Relaxed structures from a DFT study of B on Ge's site in Ge (Fd-3m)

They can include metastable forms and reference structures, such as a clean host or a free molecule. Learned potentials proposed many of the starting structures, and made any amorphous part.

A periodic cell (BGe255, charge -1), relaxed in HSE06:
256
Lattice="-11.372 11.372 11.372 11.372 -11.372 11.372 11.372 11.372 -11.372" pbc="T T T"
Ge 8.533 8.541 -8.534
Ge 7.111 7.116 -7.112
Ge 12.795 7.112 -7.109
Ge 9.961 9.991 -7.148
Ge 7.147 12.805 -7.147
Ge 8.526 5.689 -5.687
Ge 14.217 5.688 -5.684
Ge 5.686 8.529 -5.686
Ge 11.369 8.553 -5.71
Ge 8.533 11.377 -5.698
Ge 5.709 14.213 -5.709
Ge 7.103 4.267 -4.263
Ge 12.795 4.265 -4.264
Ge 4.264 7.107 -4.264
Ge 9.952 7.122 -4.278
Ge 7.112 9.955 -4.272
Ge 4.278 12.795 -4.278
Ge 11.37 5.693 -2.85
Ge 2.778 2.828 -2.778
Ge 8.525 2.843 -2.841
Ge 14.218 2.844 -2.841
Ge 5.679 5.682 -2.838
Ge 2.838 8.521 -2.838
Ge 8.526 8.53 -2.845
Ge 5.687 11.369 -2.845
Ge 2.85 14.213 -2.85
Ge 7.099 1.425 -1.417
Ge 4.246 4.266 -1.423
Ge 9.949 4.268 -1.424
Ge 15.644 4.261 -1.417
Ge 1.423 7.088 -1.422
Ge 7.103 7.106 -1.424
Ge 12.795 7.107 -1.422
Ge 4.262 9.946 -1.423
Ge 9.95 9.951 -1.423
Ge 1.424 12.792 -1.424
Ge 7.107 12.793 -1.423
Ge 4.264 15.638 -1.422
Ge 1.417 18.487 -1.418
Ge 1.242 1.6 -1.243
Ge 8.525 0.001 0
Ge 14.218 0.001 0.001
Ge 2.778 0.065 -0.014
Ge 19.966 0.065 0.014
B 0 2.843 -0.001
Ge 5.669 2.843 0
Ge 11.372 2.843 0.001
Ge 17.075 2.843 0
Ge 2.778 5.62 0.015
Ge 8.525 5.685 0.001
Ge 14.218 5.685 0
Ge -0.001 8.512 0.001
Ge 5.662 8.505 0.003
Ge 11.371 8.529 0
Ge 2.841 11.368 0.001
Ge 8.521 11.364 0.001
Ge -0.001 14.215 0.001
Ge 5.685 14.215 0
Ge 2.841 17.061 0
Ge 0 19.917 0
Ge -1.242 1.601 1.242
Ge 1.242 4.084 1.242
Ge 1.423 -1.403 1.423
Ge 7.103 -1.42 1.424
Ge 12.795 -1.421 1.423
Ge 18.519 -1.381 1.411
Ge 4.246 1.419 1.423
Ge 9.95 1.418 1.425
Ge 15.645 1.425 1.418
Ge 7.099 4.26 1.418
Ge 12.794 4.268 1.425
Ge -1.423 7.088 1.423
Ge 4.224 7.067 1.412
Ge 9.948 7.107 1.422
Ge 1.417 9.942 1.419
Ge 7.093 9.936 1.42
Ge -1.425 12.793 1.425
Ge 4.264 12.792 1.422
Ge 9.947 12.79 1.422
Ge 1.424 15.637 1.425
Ge -1.418 18.488 1.418
Ge 2.839 -2.836 2.839
Ge 8.527 -2.845 2.846
Ge 14.217 -2.842 2.846
Ge 5.679 0.004 2.839
Ge 17.07 0.005 2.839
Ge -0.014 0.065 2.777
Ge -2.777 2.828 2.778
Ge 8.525 2.843 2.843
Ge 14.218 2.842 2.843
Ge 2.778 2.857 2.778
Ge 0.015 5.621 2.778
Ge 5.674 5.681 2.839
Ge -2.839 8.522 2.839
Ge 2.838 8.517 2.839
Ge 8.526 8.527 2.845
Ge 0 11.369 2.843
Ge 5.684 11.369 2.845
Ge -0.001 17.062 2.842
Ge 11.37 -0.008 2.851
Ge 11.373 5.693 2.851
Ge -2.851 14.214 2.851
Ge 2.85 14.216 2.851
Ge 1.423 1.42 4.245
Ge -1.423 4.266 4.246
Ge 4.224 4.254 4.225
Ge 1.41 7.068 4.225
Ge 7.111 -4.269 4.273
Ge 12.795 -4.266 4.269
Ge 4.264 -1.422 4.265
Ge 9.951 -1.436 4.279
Ge 15.644 -1.417 4.261
Ge 7.103 1.419 4.264
Ge 12.795 1.421 4.265
Ge 9.949 4.265 4.265
Ge 15.641 4.267 4.263
Ge -4.265 7.107 4.265
Ge 7.099 7.103 4.261
Ge 12.792 7.121 4.278
Ge -1.424 9.946 4.264
Ge 4.259 9.943 4.261
Ge 9.947 9.952 4.269
Ge -4.279 12.795 4.279
Ge 1.421 12.792 4.265
Ge 7.108 12.791 4.269
Ge -1.423 15.638 4.265
Ge 4.278 15.635 4.279
Ge 8.533 -5.691 5.699
Ge 14.21 -5.69 5.694
Ge 11.369 -2.867 5.71
Ge 5.686 -2.843 5.687
Ge 2.838 0.004 5.679
Ge 8.526 -0.003 5.688
Ge 14.217 -0.003 5.686
Ge 0 2.843 5.669
Ge 5.662 2.845 5.663
Ge 11.372 2.842 5.687
Ge -2.839 5.682 5.679
Ge 2.838 5.682 5.675
Ge 8.526 5.688 5.685
Ge 14.217 5.688 5.688
Ge -5.687 8.529 5.686
Ge 0.002 8.506 5.663
Ge 5.685 8.529 5.686
Ge 11.374 8.552 5.709
Ge -2.846 11.37 5.688
Ge 2.845 11.37 5.686
Ge 8.532 11.376 5.693
Ge -5.71 14.213 5.71
Ge -0.001 14.215 5.687
Ge 5.709 14.217 5.709
Ge 7.147 -7.118 7.148
Ge 12.795 -7.107 7.126
Ge 4.272 -4.269 7.112
Ge 9.96 -4.305 7.148
Ge 1.423 -1.42 7.103
Ge 7.111 -1.43 7.113
Ge 12.795 -1.426 7.11
Ge -1.418 1.425 7.099
Ge 4.262 1.419 7.103
Ge 9.95 1.419 7.108
Ge -4.263 4.267 7.103
Ge 1.417 4.261 7.099
Ge 7.093 4.263 7.094
Ge 12.794 4.266 7.108
Ge -7.112 7.115 7.112
Ge -1.424 7.106 7.104
Ge 4.26 7.103 7.1
Ge 9.948 7.111 7.109
Ge 1.42 9.937 7.095
Ge -4.272 9.954 7.112
Ge 7.107 9.95 7.108
Ge -7.148 12.803 7.148
Ge -1.424 12.793 7.108
Ge 4.269 12.792 7.11
Ge 9.949 12.791 7.126
Ge 5.697 -5.69 8.534
Ge 8.533 -2.855 8.534
Ge 2.845 -2.844 8.527
Ge -0.001 0.001 8.525
Ge 5.687 -0.002 8.527
Ge 11.371 -0.004 8.531
Ge -2.842 2.842 8.526
Ge 2.841 2.844 8.526
Ge 8.521 2.844 8.522
Ge -5.688 5.688 8.527
Ge 0 5.685 8.526
Ge 5.684 5.688 8.527
Ge 11.372 5.689 8.53
Ge -8.534 8.54 8.533
Ge -2.846 8.53 8.527
Ge 2.845 8.528 8.527
Ge 8.533 8.536 8.533
Ge -5.698 11.376 8.534
Ge 0.001 11.365 8.523
Ge 5.693 11.376 8.534
Ge 8.594 -8.515 8.594
Ge 11.358 -5.752 8.594
Ge 1.424 1.419 9.95
Ge -1.425 4.268 9.95
Ge 4.264 4.265 9.949
Ge 9.947 4.265 9.948
Ge 1.422 7.107 9.949
Ge 7.109 7.112 9.949
Ge 4.269 9.952 9.949
Ge 9.949 9.969 9.949
Ge 1.422 12.791 9.948
Ge 7.126 12.792 9.949
Ge 7.147 -4.305 9.962
Ge 4.277 -1.435 9.952
Ge 9.953 -1.43 9.955
Ge 7.107 1.42 9.951
Ge -4.279 7.121 9.952
Ge -7.148 9.99 9.961
Ge -1.423 9.951 9.951
Ge 10.13 -7.287 10.13
Ge 8.594 -5.751 11.358
Ge 5.708 -2.866 11.37
Ge 2.849 -0.007 11.371
Ge 8.529 -0.003 11.372
Ge -0.001 2.843 11.372
Ge 5.685 2.843 11.373
Ge -2.851 5.693 11.371
Ge 2.85 5.693 11.374
Ge 8.53 5.69 11.373
Ge 0 8.529 11.373
Ge -5.71 8.552 11.37
Ge 5.709 8.552 11.375
Ge 7.127 -7.106 12.795
Ge 4.269 -4.266 12.796
Ge 1.421 -1.422 12.795
Ge 7.109 -1.426 12.796
Ge 4.264 1.421 12.796
Ge -4.265 4.265 12.795
Ge 1.424 4.268 12.795
Ge 7.107 4.266 12.794
Ge -7.109 7.111 12.796
Ge -1.422 7.107 12.796
Ge 4.278 7.122 12.792
Ge 5.693 -5.691 14.211
Ge 2.845 -2.842 14.217
Ge 0 0.001 14.219
Ge 5.684 -0.002 14.218
Ge -2.843 2.843 14.219
Ge 2.841 2.842 14.219
Ge -5.685 5.688 14.218
Ge -0.001 5.685 14.219
Ge 5.687 5.689 14.218
Ge 4.26 -1.418 15.644
Ge 1.417 1.425 15.645
Ge -1.419 4.26 15.645
Ge 4.262 4.267 15.641
Ge 2.838 0.004 17.07
Ge -0.001 2.843 17.075
Ge 1.411 -1.382 18.519
Ge 0.015 0.064 19.966

A periodic cell (BGe255, charge -1), relaxed in r2SCAN:
256
Lattice="-11.352 11.352 11.352 11.352 -11.352 11.352 11.352 11.352 -11.352" pbc="T T T"
Ge 8.518 8.526 -8.518
Ge 7.099 7.103 -7.099
Ge 12.773 7.099 -7.096
Ge 9.943 9.972 -7.134
Ge 7.134 12.781 -7.134
Ge 8.511 5.679 -5.677
Ge 14.192 5.678 -5.674
Ge 5.676 8.514 -5.676
Ge 11.349 8.537 -5.699
Ge 8.518 11.356 -5.688
Ge 5.698 14.188 -5.699
Ge 7.09 4.259 -4.255
Ge 12.772 4.257 -4.257
Ge 4.257 7.095 -4.257
Ge 9.934 7.109 -4.27
Ge 7.099 9.937 -4.264
Ge 4.27 12.772 -4.27
Ge 2.773 2.824 -2.774
Ge 8.51 2.838 -2.837
Ge 14.193 2.838 -2.837
Ge 5.669 5.672 -2.834
Ge 11.35 5.683 -2.845
Ge 2.833 8.507 -2.834
Ge 8.511 8.515 -2.84
Ge 5.677 11.35 -2.84
Ge 2.845 14.189 -2.845
Ge 7.086 1.423 -1.415
Ge 4.238 4.258 -1.42
Ge 9.932 4.26 -1.422
Ge 15.616 4.253 -1.415
Ge 1.42 7.076 -1.42
Ge 7.09 7.093 -1.421
Ge 12.772 7.095 -1.419
Ge 4.255 9.929 -1.421
Ge 9.932 9.933 -1.421
Ge 1.422 12.77 -1.422
Ge 7.095 12.771 -1.421
Ge 4.256 15.611 -1.419
Ge 1.415 18.455 -1.415
Ge 1.242 1.596 -1.242
Ge 8.51 0.001 0
Ge 14.193 0.001 0.001
Ge 2.774 0.064 -0.014
Ge 19.929 0.064 0.014
B 0 2.838 0
Ge 5.659 2.838 0
Ge 11.351 2.838 0
Ge 17.044 2.838 0
Ge 2.774 5.612 0.014
Ge 8.51 5.675 0.001
Ge 14.193 5.675 0
Ge -0.001 8.497 0
Ge 5.652 8.491 0.002
Ge 11.351 8.514 0
Ge 2.836 11.349 0.001
Ge 8.506 11.345 0.001
Ge -0.001 14.19 0
Ge 5.675 14.19 0
Ge 2.836 17.031 0
Ge -0.001 19.882 0
Ge -1.243 1.596 1.242
Ge 1.242 4.08 1.242
Ge 1.42 -1.401 1.421
Ge 7.09 -1.418 1.421
Ge 12.772 -1.419 1.42
Ge 18.486 -1.38 1.409
Ge 4.238 1.417 1.421
Ge 9.932 1.416 1.422
Ge 15.616 1.423 1.416
Ge 7.086 4.253 1.416
Ge 12.771 4.26 1.422
Ge -1.421 7.076 1.421
Ge 4.217 7.055 1.409
Ge 9.931 7.095 1.42
Ge 1.415 9.925 1.416
Ge 7.081 9.919 1.418
Ge -1.423 12.77 1.422
Ge 4.256 12.769 1.42
Ge 9.929 12.768 1.42
Ge 1.422 15.61 1.422
Ge -1.416 18.455 1.416
Ge 2.833 -2.831 2.834
Ge 8.511 -2.839 2.841
Ge 14.192 -2.837 2.84
Ge 5.669 0.004 2.834
Ge 11.35 -0.007 2.845
Ge 17.039 0.004 2.834
Ge -0.014 0.064 2.774
Ge -2.775 2.824 2.774
Ge 8.51 2.838 2.837
Ge 14.193 2.838 2.837
Ge 2.774 2.852 2.774
Ge 0.013 5.612 2.774
Ge 5.664 5.671 2.834
Ge 11.352 5.683 2.845
Ge -2.834 8.507 2.834
Ge 2.833 8.502 2.834
Ge 8.511 8.513 2.84
Ge 0 11.349 2.837
Ge 5.674 11.349 2.84
Ge -2.846 14.189 2.845
Ge 2.845 14.191 2.845
Ge -0.001 17.031 2.837
Ge 1.42 1.417 4.239
Ge 4.217 4.247 4.218
Ge -1.421 4.258 4.239
Ge 1.408 7.055 4.218
Ge 7.099 -4.261 4.265
Ge 12.773 -4.259 4.261
Ge 4.257 -1.419 4.257
Ge 9.934 -1.433 4.271
Ge 15.616 -1.415 4.253
Ge 7.09 1.417 4.256
Ge 12.772 1.419 4.257
Ge 9.931 4.257 4.257
Ge 15.612 4.259 4.256
Ge -4.258 7.095 4.257
Ge 7.087 7.091 4.253
Ge 12.769 7.109 4.271
Ge -1.422 9.929 4.256
Ge 4.252 9.925 4.253
Ge 9.93 9.934 4.261
Ge -4.271 12.772 4.271
Ge 1.419 12.769 4.257
Ge 7.096 12.769 4.261
Ge -1.42 15.611 4.257
Ge 4.27 15.607 4.271
Ge 8.518 -5.681 5.688
Ge 14.185 -5.68 5.683
Ge 11.349 -2.861 5.699
Ge 5.676 -2.838 5.677
Ge 2.833 0.004 5.669
Ge 8.511 -0.003 5.678
Ge 14.192 -0.002 5.675
Ge 0 2.838 5.66
Ge 5.652 2.84 5.653
Ge 11.351 2.838 5.676
Ge -2.834 5.672 5.669
Ge 2.833 5.671 5.664
Ge 8.511 5.678 5.675
Ge 14.191 5.678 5.678
Ge -5.677 8.514 5.677
Ge 0.001 8.491 5.653
Ge 5.675 8.514 5.676
Ge 11.353 8.537 5.699
Ge -2.841 11.35 5.678
Ge 2.839 11.349 5.675
Ge 8.517 11.356 5.683
Ge -5.699 14.188 5.699
Ge -0.001 14.19 5.676
Ge 5.698 14.192 5.699
Ge 7.134 -7.105 7.135
Ge 12.772 -7.094 7.114
Ge 4.264 -4.261 7.1
Ge 9.943 -4.297 7.135
Ge 1.421 -1.417 7.091
Ge 7.099 -1.427 7.1
Ge 12.773 -1.423 7.097
Ge -1.416 1.423 7.087
Ge 4.255 1.417 7.091
Ge 9.932 1.417 7.095
Ge -4.256 4.259 7.091
Ge 1.415 4.253 7.087
Ge 7.081 4.256 7.082
Ge 12.771 4.259 7.095
Ge -7.1 7.102 7.099
Ge -1.422 7.093 7.091
Ge 4.252 7.091 7.088
Ge 9.93 7.099 7.097
Ge -4.265 9.937 7.1
Ge 1.417 9.919 7.082
Ge 7.094 9.933 7.095
Ge -7.135 12.781 7.135
Ge -1.421 12.771 7.095
Ge 4.26 12.769 7.097
Ge 9.931 12.769 7.114
Ge 5.687 -5.681 8.519
Ge 2.84 -2.839 8.512
Ge 8.518 -2.85 8.519
Ge -0.001 0.001 8.511
Ge 5.677 -0.003 8.512
Ge 11.351 -0.003 8.515
Ge -2.837 2.838 8.511
Ge 2.836 2.838 8.511
Ge 8.506 2.839 8.507
Ge -5.678 5.678 8.512
Ge 0 5.675 8.511
Ge 5.674 5.678 8.512
Ge 11.352 5.679 8.515
Ge -8.519 8.526 8.519
Ge -2.841 8.515 8.512
Ge 2.839 8.513 8.512
Ge 8.517 8.521 8.518
Ge 0 11.345 8.507
Ge -5.688 11.356 8.519
Ge 5.682 11.356 8.518
Ge 8.577 -8.5 8.578
Ge 11.338 -5.74 8.578
Ge 7.134 -4.297 9.943
Ge 4.27 -1.433 9.935
Ge 9.936 -1.427 9.937
Ge 1.422 1.416 9.932
Ge 7.095 1.417 9.933
Ge -1.423 4.26 9.932
Ge 4.256 4.257 9.931
Ge 9.929 4.258 9.93
Ge -4.271 7.109 9.935
Ge 1.419 7.095 9.931
Ge 7.096 7.099 9.931
Ge -1.421 9.933 9.933
Ge 4.26 9.934 9.931
Ge -7.135 9.972 9.943
Ge 9.931 9.951 9.932
Ge 1.419 12.768 9.93
Ge 7.113 12.769 9.932
Ge 10.109 -7.272 10.11
Ge 8.577 -5.74 11.338
Ge 5.698 -2.861 11.35
Ge 2.845 -0.007 11.351
Ge 8.515 -0.003 11.352
Ge -0.001 2.838 11.352
Ge 5.675 2.838 11.352
Ge -2.846 5.683 11.351
Ge 2.845 5.683 11.353
Ge 8.515 5.679 11.353
Ge -5.699 8.537 11.35
Ge -0.001 8.514 11.352
Ge 5.698 8.537 11.354
Ge 7.113 -7.094 12.773
Ge 4.26 -4.259 12.773
Ge 1.419 -1.419 12.773
Ge 7.096 -1.423 12.773
Ge 4.256 1.419 12.773
Ge -4.257 4.257 12.773
Ge 1.422 4.26 12.772
Ge 7.095 4.259 12.772
Ge -7.097 7.099 12.773
Ge -1.42 7.095 12.773
Ge 4.27 7.109 12.77
Ge 5.682 -5.68 14.186
Ge 2.839 -2.837 14.193
Ge 0 0.001 14.193
Ge 5.674 -0.002 14.193
Ge -2.837 2.838 14.194
Ge 2.836 2.838 14.194
Ge -5.675 5.678 14.193
Ge -0.001 5.675 14.194
Ge 5.677 5.679 14.192
Ge 4.252 -1.415 15.617
Ge 1.415 1.423 15.617
Ge -1.416 4.253 15.617
Ge 4.255 4.259 15.613
Ge 2.833 0.004 17.04
Ge -0.001 2.838 17.045
Ge 1.408 -1.38 18.487
Ge 0.013 0.064 19.93
